Relaxed structures from a DFT study of the etch step CH3Cl(g) → CH3 (on 1 Pt) + Cl (on 3 Pt) (CH3Cl breaking its C-Cl bond) on bare Pt(111)

They can include metastable forms and reference structures, such as a clean host or a free molecule. Learned potentials proposed many of the starting structures, and made any amorphous part.

A slab (CClH3Pt64), relaxed in r2SCAN+rVV10 with the first 32 atoms held:
69
Lattice="11.1024 0 0 -5.5512 9.615 0 0 0 25" pbc="T T F"
Pt 0 1.603 6
Pt 2.776 1.603 6
Pt 5.551 1.603 6
Pt 8.327 1.603 6
Pt -1.388 4.006 6
Pt 1.388 4.006 6
Pt 4.163 4.006 6
Pt 6.939 4.006 6
Pt -2.776 6.41 6
Pt 0 6.41 6
Pt 2.776 6.41 6
Pt 5.551 6.41 6
Pt -4.163 8.814 6
Pt -1.388 8.814 6
Pt 1.388 8.814 6
Pt 4.163 8.814 6
Pt 1.388 0.801 8.266
Pt 4.163 0.801 8.266
Pt 6.939 0.801 8.266
Pt 9.715 0.801 8.266
Pt 0 3.205 8.266
Pt 2.776 3.205 8.266
Pt 5.551 3.205 8.266
Pt 8.327 3.205 8.266
Pt -1.388 5.609 8.266
Pt 1.388 5.609 8.266
Pt 4.163 5.609 8.266
Pt 6.939 5.609 8.266
Pt -2.776 8.012 8.266
Pt 0 8.012 8.266
Pt 2.776 8.012 8.266
Pt 5.551 8.012 8.266
Pt 0 0 10.51
Pt 2.772 0 10.502
Pt 5.551 0.005 10.508
Pt 8.33 0 10.502
Pt -1.385 2.404 10.503
Pt 1.385 2.404 10.503
Pt 4.162 2.404 10.509
Pt 6.94 2.404 10.509
Pt 0 4.818 10.527
Pt 2.778 4.808 10.51
Pt 5.551 4.81 10.509
Pt 8.324 4.807 10.51
Pt -4.163 7.214 10.504
Pt -1.378 7.206 10.53
Pt 1.377 7.206 10.53
Pt 4.163 7.215 10.504
Pt 0 1.601 12.792
Pt 2.774 1.605 12.793
Pt 5.55 1.611 12.795
Pt 8.327 1.605 12.793
Pt -1.401 3.988 12.782
Pt 1.402 3.989 12.781
Pt 4.168 4.006 12.794
Pt 6.934 4.005 12.794
Pt -2.8 6.41 12.782
Pt 2.8 6.412 12.782
Pt 5.552 6.413 12.792
Pt -4.167 8.817 12.793
Pt -1.401 8.839 12.778
Pt 1.399 8.84 12.779
Pt 4.166 8.818 12.793
Pt 0 6.413 12.858
Cl 0 6.294 15.358
H -0.955 8.444 15.605
H 0.839 8.492 15.606
C -0.045 7.982 15.984
H -0.044 7.905 17.068

A slab (CClH3Pt64), relaxed in r2SCAN+rVV10 with the first 32 atoms held:
69
Lattice="11.1024 0 0 -5.5512 9.615 0 0 0 25" pbc="T T F"
Pt 0 1.603 6
Pt 2.776 1.603 6
Pt 5.551 1.603 6
Pt 8.327 1.603 6
Pt -1.388 4.006 6
Pt 1.388 4.006 6
Pt 4.163 4.006 6
Pt 6.939 4.006 6
Pt -2.776 6.41 6
Pt 0 6.41 6
Pt 2.776 6.41 6
Pt 5.551 6.41 6
Pt -4.163 8.814 6
Pt -1.388 8.814 6
Pt 1.388 8.814 6
Pt 4.163 8.814 6
Pt 1.388 0.801 8.266
Pt 4.163 0.801 8.266
Pt 6.939 0.801 8.266
Pt 9.715 0.801 8.266
Pt 0 3.205 8.266
Pt 2.776 3.205 8.266
Pt 5.551 3.205 8.266
Pt 8.327 3.205 8.266
Pt -1.388 5.609 8.266
Pt 1.388 5.609 8.266
Pt 4.163 5.609 8.266
Pt 6.939 5.609 8.266
Pt -2.776 8.012 8.266
Pt 0 8.012 8.266
Pt 2.776 8.012 8.266
Pt 5.551 8.012 8.266
Pt 0 0 10.51
Pt 2.772 -0.001 10.503
Pt 5.551 0.003 10.508
Pt -1.385 2.403 10.504
Pt 1.386 2.403 10.504
Pt 4.163 2.403 10.509
Pt 6.94 2.403 10.509
Pt 0.001 4.817 10.527
Pt 2.779 4.807 10.51
Pt 5.552 4.809 10.509
Pt 8.324 4.806 10.508
Pt -4.163 7.215 10.503
Pt -1.378 7.206 10.529
Pt 1.38 7.207 10.527
Pt 4.164 7.214 10.504
Pt 2.778 9.614 10.504
Pt 0.001 1.6 12.792
Pt 2.775 1.604 12.792
Pt 5.551 1.609 12.795
Pt 8.328 1.602 12.792
Pt -1.4 3.987 12.782
Pt 1.402 3.988 12.783
Pt 4.169 4.005 12.794
Pt 6.935 4.004 12.795
Pt -2.799 6.406 12.78
Pt 2.8 6.411 12.782
Pt 5.552 6.412 12.792
Pt -4.165 8.815 12.794
Pt -1.398 8.838 12.78
Pt 1.397 8.836 12.782
Pt 4.167 8.816 12.791
Pt 0 6.411 12.852
H -1.818 7.689 15.279
Cl 0.12 6.336 15.378
C -1.247 7.262 16.103
H -1.843 6.557 16.675
H -0.811 8.034 16.729
